Relaxed surfaces of Co2Cu2Pd12S7 (P-43m)

Miller indices refer to the conventional cell with roughly a = 8.9 Å. A slab's termination, or an adsorbate's site, needn't be the most stable one. Unless it was free, the lattice is the bulk crystal's, which may come from another functional.

A (110) slab (8 Co, 8 Cu, 48 Pd and 28 S atoms, net moment 0.1 μB), relaxed in r2SCAN with the first 36 atoms held:
92
Lattice="8.8858 0 0 0 12.5402 0 0 0 27.182" pbc="T T F"
S 0 0.022 11.932
Cu 5.489 1.501 11.929
S 3.133 1.869 11.934
Pd 8.104 2.152 11.93
Pd 3.65 4.163 11.931
S 7.566 4.452 11.911
S 4.443 6.293 11.932
Co 0.95 7.677 11.894
Pd 3.65 8.423 11.932
Pd 8.104 10.433 11.933
S 3.133 10.717 11.93
Cu 5.489 11.084 11.934
Co 0.95 4.909 11.97
S 7.566 8.133 11.952
Co 7.936 6.26 13.316
Cu 3.397 0.025 13.41
Pd 1.51 2.656 13.445
Pd 5.95 3.678 13.449
Pd 1.51 9.938 13.442
Pd 5.948 8.919 13.457
S 5.752 0.031 13.778
S 1.32 6.32 13.772
Pd 0.782 0.029 14.062
Pd 5.236 6.301 14.062
Pd 7.376 1.545 14.559
Pd 2.936 4.785 14.552
Pd 2.938 7.828 14.552
Pd 7.376 11.062 14.561
S 0 3.169 15.067
S 4.443 3.169 15.067
S 0 9.439 15.067
S 4.443 9.439 15.067
Pd 2.936 1.553 15.581
Pd 7.376 4.792 15.574
Pd 7.376 7.816 15.572
Pd 2.938 11.05 15.581
S 3.743 4.521 7.079
S 3.466 8.694 7.056
Pd 1.573 3.86 7.438
Cu 4.376 6.649 7.396
Pd 1.212 8.328 7.431
S 6.703 6.173 7.702
Pd 2.329 1.215 8.049
Pd 2.382 10.923 7.979
Pd 4.715 0.024 8.055
Pd 7.25 3.932 8.131
Pd 4.7 2.774 8.167
Pd 7.4 8.335 8.343
Pd 4.957 9.827 8.253
Pd 0.077 6.044 8.357
S 0.156 2.426 8.451
S 0.178 10.026 8.52
Pd 7.116 1.415 9.237
Pd 3.076 7.858 9.349
Pd 7.152 11.049 9.285
Pd 3.178 4.803 9.377
Pd 5.557 6.275 9.814
Pd 0.674 12.466 9.8
S 5.573 12.527 10.113
S 1.518 6.242 10.202
Cu 3.182 12.387 10.208
Pd 1.541 2.501 10.323
Pd 5.934 3.674 10.442
Pd 1.52 9.939 10.393
Pd 5.925 8.857 10.523
Co 8.006 6.345 10.688
Pd 5.229 0.028 16.09
Pd 0.716 6.315 16.082
S 1.321 0.012 16.277
S 5.767 6.309 16.336
Pd 5.883 2.626 16.745
Pd 5.943 9.986 16.709
Co 7.933 0.145 16.759
Pd 1.457 3.661 16.751
Pd 1.444 8.997 16.784
Cu 4.245 4.826 16.978
Cu 4.242 7.817 16.977
Co 0.81 1.497 17.909
Cu 2.345 6.287 18.142
Co 0.994 11.244 18.141
Pd 3.569 1.983 18.239
Pd 8.115 4.175 18.157
Pd 8.131 8.442 18.152
Pd 3.592 10.546 18.194
S 7.609 10.738 18.213
S 0.009 6.307 18.309
S 4.591 12.535 18.267
S 7.454 1.927 18.381
S 2.867 4.185 18.563
S 2.838 8.387 18.582
Co 8.153 0.011 19.405
S 1.459 0.266 19.697

A (110) slab (8 Co, 8 Cu, 48 Pd and 28 S atoms, net moment 0.3 μB), relaxed in r2SCAN with the first 36 atoms held:
92
Lattice="8.8858 0 0 0 12.5402 0 0 0 27.1503" pbc="T T F"
Pd 2.938 1.58 11.601
Pd 7.376 4.814 11.61
Pd 7.376 7.838 11.608
Pd 2.936 11.077 11.601
S 0 3.191 12.115
S 4.443 3.191 12.115
S 0 9.461 12.115
S 4.443 9.461 12.115
Pd 7.376 1.568 12.621
Pd 2.938 4.803 12.63
Pd 2.936 7.845 12.63
Pd 7.376 11.085 12.623
Pd 0.782 0.061 13.12
Pd 5.236 6.329 13.12
S 5.752 0.059 13.404
S 1.32 6.31 13.41
Pd 1.51 2.692 13.74
Pd 5.948 3.712 13.725
Pd 5.95 8.953 13.733
Pd 1.51 9.974 13.737
Cu 3.397 0.065 13.772
Co 7.936 6.371 13.866
Cu 5.489 1.546 15.248
Pd 8.104 2.197 15.249
Pd 3.65 4.208 15.25
S 7.566 4.497 15.23
Co 0.95 7.722 15.212
S 3.133 10.762 15.248
S 0 0.067 15.25
S 3.133 1.913 15.252
Co 0.95 4.954 15.288
S 4.443 6.338 15.25
S 7.566 8.178 15.271
Pd 3.65 8.467 15.251
Pd 8.104 10.478 15.252
Cu 5.489 11.129 15.253
S 1.573 12.255 7.589
Co 8.26 0.032 7.78
Cu 1.776 6.756 8.6
S 3.161 8.447 8.704
S 2.962 4.628 8.818
S 7.42 10.736 8.79
S 4.504 0.289 8.938
S 7.632 1.825 8.949
S 8.568 6.287 8.859
Pd 3.503 10.796 8.891
Pd 3.509 2.312 9
Pd 7.945 4.122 9.023
Pd 7.936 8.464 9.014
Co 1.027 1.39 9.053
Cu 5.126 4.731 9.411
Cu 5.17 7.879 9.4
Co 0.752 11.072 9.366
Pd 1.454 3.725 10.428
Pd 1.538 8.94 10.447
Pd 5.855 10.098 10.427
Pd 5.965 2.588 10.475
Cu 3.389 6.294 10.492
Co 7.934 12.512 10.452
S 1.31 0.08 10.917
S 5.759 6.324 10.866
Pd 0.694 6.322 11.047
Pd 5.176 0.09 11.103
Co 7.877 6.294 16.475
Pd 5.91 3.809 16.64
Pd 5.927 8.911 16.682
Pd 1.519 2.687 16.778
Pd 1.523 10.166 16.832
Cu 3.104 0.174 17.027
S 1.648 6.436 17.017
S 5.443 0.11 17.09
Pd 0.623 0.161 17.448
Pd 5.477 6.371 17.425
Pd 7.074 11.237 17.808
Pd 7.055 1.562 17.851
Pd 3.101 4.808 17.935
Pd 3.131 8.033 17.932
S 0.083 2.568 18.586
Pd 0.029 6.47 18.706
S 0.111 10.36 18.66
Pd 4.865 10.086 18.781
Pd 4.923 2.853 18.881
Pd 7.292 4.25 18.868
Pd 7.283 8.688 18.966
Pd 4.613 0.208 19.191
Pd 2.236 1.661 19.247
Pd 2.273 11.242 19.266
S 6.708 6.462 19.457
Pd 1.086 4.23 19.703
Pd 1.127 8.665 19.708
S 3.255 3.645 20.047
S 3.306 9.211 20.037
